Relaxed surfaces of CoTi4S8 (C2/m)

Miller indices refer to the conventional cell with roughly a = 11.4 Å, b = 6.8 Å, c = 8.2 Å, beta = 133.8°. A slab's termination, or an adsorbate's site, needn't be the most stable one. Unless it was free, the lattice is the bulk crystal's, which may come from another functional.

A (20-1) slab (4 Co, 32 S and 16 Ti atoms, net moment 6.1 μB), relaxed in RPBE:
52
Lattice="6.8757 0 0 -0.0231 11.9224 0 0 0 26.3206" pbc="T T F"
Co 6.845 11.918 7.966
S 0.022 2.046 8.751
S 3.442 1.997 8.799
S 5.155 4.997 8.785
S -0.009 7.948 8.795
S 3.444 7.935 8.787
S 1.754 10.924 8.763
S 5.11 10.912 8.84
S 1.725 4.989 8.862
Ti 1.754 2.996 10.244
Ti 5.134 3.037 10.205
Ti 3.464 5.985 10.246
Ti 6.845 5.984 10.238
Ti 1.729 8.893 10.221
Ti 3.424 0.047 10.27
Ti 5.145 8.86 10.256
Ti 0.044 0.021 10.406
S 1.749 1.031 11.703
S 5.164 1.053 11.714
S 3.472 3.976 11.71
S 6.856 3.965 11.686
S 1.718 6.984 11.711
S 5.16 6.951 11.689
S 0.024 9.909 11.712
S 3.405 9.93 11.68
Co 5.183 3.011 13.159
Co 1.724 8.943 13.162
S 0.007 2.044 14.609
S 3.502 2.024 14.64
S 1.747 5.003 14.632
S 5.189 4.97 14.609
S 0.051 7.989 14.635
S 3.435 7.977 14.611
S 1.743 10.901 14.606
S 5.158 10.923 14.617
Ti 0.01 0.011 15.915
Ti 1.762 3.094 16.065
Ti 5.178 3.061 16.1
Ti 0.062 5.969 16.082
Ti 3.443 5.969 16.074
Ti 1.773 8.917 16.115
Ti 5.152 8.958 16.077
Ti 3.483 11.907 16.051
S 1.796 1.042 17.481
S 0.04 4.006 17.525
S 3.463 4.019 17.533
S 1.752 6.957 17.536
S 5.182 6.965 17.459
S 3.465 9.956 17.522
S 5.153 1.03 17.557
S 0.009 9.908 17.57
Co 0.062 0.036 18.355

A (20-1) slab with H added as an adsorbate (4 Co, 1 H, 32 S and 16 Ti atoms, net moment 5.5 μB), relaxed in RPBE with the first 27 atoms held:
53
Lattice="6.8757 0 0 -0.0231 11.9224 0 0 0 26.3206" pbc="T T F"
Co 6.845 11.918 6.716
S 0.022 2.046 7.501
S 3.442 1.997 7.549
S 5.155 4.997 7.535
S -0.009 7.948 7.545
S 3.444 7.935 7.537
S 1.754 10.924 7.513
S 1.725 4.989 7.612
S 5.11 10.912 7.59
Ti 3.424 0.047 9.02
Ti 1.754 2.996 8.994
Ti 5.134 3.037 8.955
Ti 3.464 5.985 8.996
Ti 6.845 5.984 8.988
Ti 1.729 8.893 8.971
Ti 5.145 8.86 9.006
Ti 0.044 0.021 9.156
S 6.856 3.965 10.436
S 5.16 6.951 10.439
S 3.405 9.93 10.43
S 1.749 1.031 10.453
S 5.164 1.053 10.464
S 3.472 3.976 10.46
S 1.718 6.984 10.461
S 0.024 9.909 10.462
Co 5.183 3.011 11.909
Co 1.724 8.943 11.912
S 0.007 2.054 13.344
S 1.741 10.89 13.328
S 5.164 10.915 13.332
S 3.502 2.023 13.397
S 1.749 5.011 13.39
S 5.19 4.975 13.366
S 0.05 7.986 13.386
S 3.437 7.979 13.362
Ti 0.005 0.014 14.65
Ti 1.759 3.089 14.815
Ti 5.183 3.062 14.85
Ti 0.065 5.97 14.844
Ti 3.441 5.968 14.837
Ti 5.153 8.968 14.82
Ti 3.487 11.877 14.775
Ti 1.77 8.929 14.859
S 1.775 1.018 16.183
S 5.185 6.986 16.212
S 5.182 1.002 16.262
S 0.041 3.998 16.28
S 3.465 4.02 16.284
S 1.751 6.973 16.29
S 0.014 9.987 16.294
S 3.467 9.964 16.266
Co 0.074 0.138 17.204
H 0.093 1.356 18.062

A (20-1) slab with S added as an adsorbate (4 Co, 33 S and 16 Ti atoms, net moment 6.1 μB), relaxed in RPBE with the first 27 atoms held:
53
Lattice="6.8757 0 0 -0.0231 11.9224 0 0 0 26.3206" pbc="T T F"
Co 6.845 11.918 6.716
S 0.022 2.046 7.501
S 3.442 1.997 7.549
S 5.155 4.997 7.535
S -0.009 7.948 7.545
S 3.444 7.935 7.537
S 1.754 10.924 7.513
S 1.725 4.989 7.612
S 5.11 10.912 7.59
Ti 3.424 0.047 9.02
Ti 1.754 2.996 8.994
Ti 5.134 3.037 8.955
Ti 3.464 5.985 8.996
Ti 6.845 5.984 8.988
Ti 1.729 8.893 8.971
Ti 5.145 8.86 9.006
Ti 0.044 0.021 9.156
S 6.856 3.965 10.436
S 5.16 6.951 10.439
S 3.405 9.93 10.43
S 1.749 1.031 10.453
S 5.164 1.053 10.464
S 3.472 3.976 10.46
S 1.718 6.984 10.461
S 0.024 9.909 10.462
Co 5.183 3.011 11.909
Co 1.724 8.943 11.912
S -0.002 2.05 13.326
S 1.748 10.892 13.32
S 5.139 10.918 13.319
S 3.491 2.022 13.398
S 1.745 5 13.405
S 5.184 4.967 13.379
S 0.044 7.98 13.394
S 3.43 7.978 13.373
Ti -0.024 11.92 14.654
Ti 1.744 3.064 14.829
Ti 5.155 9.001 14.829
Ti 3.486 11.889 14.802
Ti 5.189 3.028 14.852
Ti 0.057 5.966 14.852
Ti 3.435 5.972 14.856
Ti 1.76 8.949 14.862
S 1.723 0.985 16.179
S 5.18 6.988 16.208
S 5.232 0.973 16.256
S 0.035 3.992 16.28
S 3.459 3.996 16.279
S 1.745 6.976 16.292
S 0.008 10.016 16.267
S 3.462 9.969 16.275
Co 0.086 0.058 17.325
S 0.242 0.154 19.316

A (20-1) slab with N added as an adsorbate (4 Co, 1 N, 32 S and 16 Ti atoms, net moment 6.5 μB), relaxed in RPBE with the first 35 atoms held:
53
Lattice="6.8757 0 0 -0.0231 11.9224 0 0 0 26.3206" pbc="T T F"
Co 6.845 11.918 6.716
S 0.022 2.046 7.501
S 3.442 1.997 7.549
S 5.155 4.997 7.535
S -0.009 7.948 7.545
S 3.444 7.935 7.537
S 1.754 10.924 7.513
S 1.725 4.989 7.612
S 5.11 10.912 7.59
Ti 3.424 0.047 9.02
Ti 1.754 2.996 8.994
Ti 5.134 3.037 8.955
Ti 3.464 5.985 8.996
Ti 6.845 5.984 8.988
Ti 1.729 8.893 8.971
Ti 5.145 8.86 9.006
Ti 0.044 0.021 9.156
S 6.856 3.965 10.436
S 5.16 6.951 10.438
S 3.405 9.93 10.43
S 1.749 1.031 10.453
S 5.164 1.053 10.464
S 3.472 3.976 10.46
S 1.718 6.984 10.461
S 0.024 9.909 10.462
Co 5.183 3.011 11.909
Co 1.724 8.943 11.912
S 0.007 2.044 13.359
S 3.502 2.024 13.39
S 1.747 5.003 13.382
S 5.189 4.97 13.359
S 0.051 7.989 13.385
S 3.435 7.978 13.361
S 1.743 10.901 13.356
S 5.158 10.923 13.367
Ti 3.585 0.02 14.805
Ti 6.772 0.072 14.837
Ti 1.728 3.073 14.819
Ti 3.45 5.949 14.828
Ti 0.06 5.965 14.831
Ti 1.781 8.964 14.824
Ti 5.157 8.989 14.832
Ti 5.179 2.926 14.891
N 5.135 1.038 15.75
S 1.813 1.028 16.227
S 5.182 6.966 16.2
S 0.031 3.987 16.275
S 3.473 3.994 16.272
S 1.755 6.963 16.259
S 0.02 9.91 16.302
S 3.478 9.976 16.267
Co 0.276 11.822 17.361
S 5.334 0.93 17.461

A (20-1) slab with Cl added as an adsorbate (1 Cl, 4 Co, 32 S and 16 Ti atoms, net moment 6.9 μB), relaxed in RPBE with the first 27 atoms held:
53
Lattice="6.8757 0 0 -0.0231 11.9224 0 0 0 26.3206" pbc="T T F"
Co 6.845 11.918 6.716
S 0.022 2.046 7.501
S 3.442 1.997 7.549
S 5.155 4.997 7.535
S -0.009 7.948 7.545
S 3.444 7.935 7.537
S 1.754 10.924 7.513
S 1.725 4.989 7.612
S 5.11 10.912 7.59
Ti 3.424 0.047 9.02
Ti 1.754 2.996 8.994
Ti 5.134 3.037 8.955
Ti 3.464 5.985 8.996
Ti 6.845 5.984 8.988
Ti 1.729 8.893 8.971
Ti 5.145 8.86 9.006
Ti 0.044 0.021 9.156
S 6.856 3.965 10.436
S 5.16 6.951 10.439
S 3.405 9.93 10.43
S 1.749 1.031 10.453
S 5.164 1.053 10.464
S 3.472 3.976 10.46
S 1.718 6.984 10.461
S 0.024 9.909 10.462
Co 5.183 3.011 11.909
Co 1.724 8.943 11.912
S -0.003 2.039 13.341
S 1.738 10.897 13.336
S 5.149 10.925 13.342
S 3.487 2.018 13.394
S 1.739 4.996 13.398
S 5.182 4.965 13.37
S 0.043 7.983 13.388
S 3.429 7.978 13.366
Ti 6.874 0.002 14.715
Ti 5.183 3.032 14.848
Ti 1.735 3.063 14.823
Ti 0.052 5.967 14.843
Ti 3.431 5.965 14.849
Ti 5.155 8.994 14.821
Ti 3.479 11.886 14.797
Ti 1.762 8.947 14.858
S 1.742 1 16.199
S 5.174 6.98 16.201
S 5.197 0.992 16.263
S 0.03 3.994 16.277
S 3.454 4 16.272
S 1.743 6.969 16.283
S 0.004 9.975 16.275
S 3.46 9.963 16.275
Co 0.062 0.043 17.391
Cl 0.083 0.066 19.515

A (20-1) slab (2 Co, 16 S and 8 Ti atoms, net moment 3.5 μB), relaxed in r2SCAN with the first 13 atoms held:
26
Lattice="6.8225 0 0 -3.4009 5.9144 0 0 0 24.6808" pbc="T T F"
Ti 6.782 0.024 10.24
Ti 3.424 0.057 10.196
Ti 5.08 2.918 10.196
Ti 1.722 2.951 10.152
S 1.699 1.019 11.638
S 5.092 1.001 11.639
S 0.007 3.943 11.578
S 3.385 3.934 11.638
Co 1.681 2.974 13.042
S -0.022 2.015 14.446
S -1.73 4.948 14.446
S 1.664 4.929 14.446
S 3.355 2.006 14.506
Co -3.391 5.909 7.768
S -0.019 2.006 8.696
S 3.406 1.976 8.728
S 1.673 4.93 8.696
S -1.682 4.92 8.762
Ti 3.339 0.002 15.901
Ti 6.808 0.008 15.872
Ti 1.665 2.984 15.936
Ti 5.084 3.019 15.901
S 5.082 1.007 17.237
S 1.656 0.996 17.312
S -0.045 3.973 17.326
S 3.383 3.982 17.312

A (31-2) slab (4 Co, 32 S and 16 Ti atoms, net moment 6.2 μB), relaxed in r2SCAN:
52
Lattice="6.8225 0 0 -1.7196 10.5551 0 0 0 27.2489" pbc="T T F"
S 1.697 10.122 7.433
S 5.114 10.098 7.372
S 3.422 2.716 8.222
Ti 1.665 1.039 8.298
Ti 5.172 1.018 8.297
S 0.005 2.624 8.48
S 3.401 7.285 8.866
S -0.003 7.374 8.874
Co 3.424 4.851 9.105
Ti 5.127 8.906 9.547
Ti 1.677 8.908 9.572
S 5.132 0.01 10.349
S 1.702 0.028 10.362
S 1.674 4.894 10.531
S 5.124 4.918 10.589
Ti 0.014 6.536 11.195
Ti 3.371 6.521 11.227
S 1.693 8.138 11.839
S 5.106 8.146 11.841
S 3.406 2.421 12.136
Co 5.101 10.534 12.066
S -0.019 2.394 12.157
Ti 1.717 3.991 12.812
Ti 5.081 3.982 12.868
S 0.004 5.621 13.447
S 3.384 5.639 13.493
S -0.042 10.508 13.802
S 3.401 10.491 13.756
Ti -0.036 1.583 14.436
Ti 3.422 1.592 14.381
S 1.7 3.181 15.092
S 5.098 3.153 15.113
Co 1.683 5.596 15.183
S 1.678 7.984 15.408
S 5.092 7.992 15.41
Ti 3.413 9.608 16.022
Ti -0.052 9.593 16.054
S 0.007 0.681 16.718
S 3.38 0.656 16.66
S -0.02 5.546 16.887
S 3.371 5.565 16.899
Ti 1.658 7.223 17.702
Ti 5.107 7.221 17.677
Co 5.08 0.724 18.144
S -0.035 8.756 18.375
S 3.383 8.845 18.383
S 1.677 2.95 18.769
S 5.082 2.859 19.027
Ti 0.017 4.535 18.951
Ti 3.332 4.556 18.952
S 5.087 6.008 19.816
S 1.67 6.031 19.877

A (100) slab (3 Co, 24 S and 12 Ti atoms, net moment 4.7 μB), relaxed in r2SCAN with the first 13 atoms held:
39
Lattice="6.8328 0 0 0 8.1778 0 0 0 25.6916" pbc="T T F"
S 0 2.408 11.525
S 3.416 2.388 11.461
Co 0 0 11.82
Ti 1.764 4.089 11.82
Ti 5.069 4.089 11.82
S 0 5.77 12.115
S 3.416 5.79 12.18
S 1.683 0.263 13.52
S 5.149 0.263 13.52
Ti 3.416 1.96 13.823
Ti 0 1.978 13.928
S 1.733 3.674 14.231
S 5.1 3.674 14.231
S 0 6.711 7.311
S 3.416 1.785 7.428
S 3.416 6.614 7.374
S 0 1.767 7.762
Ti 1.651 0.169 7.889
Ti 5.182 0.169 7.889
Co 3.416 4.078 7.98
S 1.697 4.466 9.389
S 5.136 4.466 9.389
Ti 0 6.138 9.739
Ti 3.416 6.133 9.813
S 1.699 7.928 10.143
S 5.134 7.928 10.143
S 0 6.331 15.449
S 3.416 6.347 15.495
Co 3.416 3.918 15.918
Ti 1.669 8.08 15.93
Ti 5.164 8.08 15.93
S 3.416 1.541 16.257
S 0 1.566 16.304
Ti 0 5.793 17.635
S 1.768 4.212 17.744
S 5.065 4.212 17.744
Ti 3.416 5.896 17.738
S 1.665 7.468 18.29
S 5.168 7.468 18.29

A (11-1) slab (2 Co, 16 S and 8 Ti atoms, net moment 2.6 μB), relaxed in r2SCAN:
26
Lattice="6.6389 0 0 -1.7279 6.6001 0 0 0 23.0146" pbc="T T F"
S -0.392 5.252 7.187
S 0.404 1.821 7.297
Ti 2.38 0.66 7.794
S 3.563 2.742 7.759
S 2.762 5.987 7.797
Ti 1.442 3.87 7.871
Co 4.851 6.561 8.85
S 2.061 0.541 10.058
S 1.193 3.837 10.107
Ti 3.367 2.662 10.24
Ti 2.479 5.917 10.236
S 5.42 1.409 10.379
S 4.587 4.74 10.365
S 3.007 2.575 12.636
S 2.112 5.844 12.649
Ti 5.06 1.322 12.775
Ti 4.221 4.667 12.779
S 0.595 0.147 12.907
S -0.273 3.443 12.957
Co 1.848 4.023 14.165
Ti 0.347 0.114 15.144
Ti -0.591 3.324 15.221
S 3.937 4.597 15.218
S 4.864 1.241 15.255
S 1.384 2.163 15.717
S 0.452 5.332 15.827
